Orthorhombic VWP2 from first principles

The starting structure is a guess, made by putting other elements into another crystal's structure, and relaxing or resizing it with learned potentials.

We optimised the atoms and lattice with plane-wave r2SCAN, keeping the symmetry. For comparison we relaxed it with the hybrid HSE06.

Computing times, on virtual CPUs of a shared AMD EPYC server
Method | k-points | One run
r2SCAN | 12×6×7 | 1.7 min on 1 CPU
r2SCAN+SOC | 12×6×7 | 2 min on 2 CPUs
HSE06 | 10×5×6 | 90 s on 4 CPUs
PBEsol+DMFT (w2dynamics) | 12×6×6 | not given
One run is the wall time to compute the 8-atom cell from scratch, at fixed geometry with those k-points, plus any analysis of its bands, orbitals and charges, which differs between methods. DMFT's k-points and times are for primitive cells, which can have fewer atoms, and one run covers its bands and all the iterations of its loop.

The formation energy's elemental references include orthorhombic P. The resistivity is only the part that phonons cause in a perfect, ordered crystal, by the Boltzmann equation with harmonic phonons and no thermal expansion. In tests, half of 74 compounds measured 1.1 to 2 times r2SCAN's value, or 1.2 to 2.1 times PBEsol's, in part from their defects. A quarter measured more, carbides often several times as much, and a few about a third less than was computed. Spin-orbit coupling is left out, and can matter with W: in tests with Ta, W, Re, Ir and Pt, leaving it out put the resistivity 4 to 36% low. With a mean free path under about 3 nm a real metal's resistivity begins to saturate. That is left out, and may be why PBEsol puts titanium's and vanadium's about 25% high. Vanadium's is 60% high in r2SCAN, which makes its coupling too strong. The mean over directions is the inverse of the mean conductivity, and is near a polycrystal's value. HSE06 tends to make a metal's bands too wide and its moments too large, so a GGA is often nearer to measurement.

Property | r2SCAN | HSE06
Formation energy (eV/atom) | −0.656 | −0.696
Volume per atom (Å³) | 13.94 | 13.67
Resistivity from phonons at 300 K (mean over directions), in μΩ cm | 69.9 | n/a

It has no band gap in r2SCAN, and the states at the Fermi level are mainly V d and W d. It has none in HSE06 either. PBEsol in a DFT program disagrees on the resistivity from phonons at 300 K (mean over directions), giving 47.7 μΩ cm. Dynamical mean-field theory (PBEsol+DMFT in w2dynamics; U = 4.9 eV and J = 0.64 eV on V d; a static U of 2 eV on P p) describes the paramagnet at 600 K. Such results depend on U and J, and some true Mott insulators stay metals. The paramagnet is a Fermi liquid. It has a mass enhancement of 1.2 and no large unscreened d moment.

At 0 K, r2SCAN finds no imaginary vibration in a supercell of 128 atoms.

data_VWP2
_symmetry_space_group_name_H-M 'Pmc21'
_symmetry_Int_Tables_number 26
_cell_length_a 3.236
_cell_length_b 6.159
_cell_length_c 5.594
_cell_angle_alpha 90
_cell_angle_beta 90
_cell_angle_gamma 90
loop_
_atom_site_label
_atom_site_fract_x
_atom_site_fract_y
_atom_site_fract_z
P1 0 0.6909 0.1786
P2 0.5 0.1739 0.3025
V1 0 0.0626 0.0006
W1 0.5 0.5624 0.4835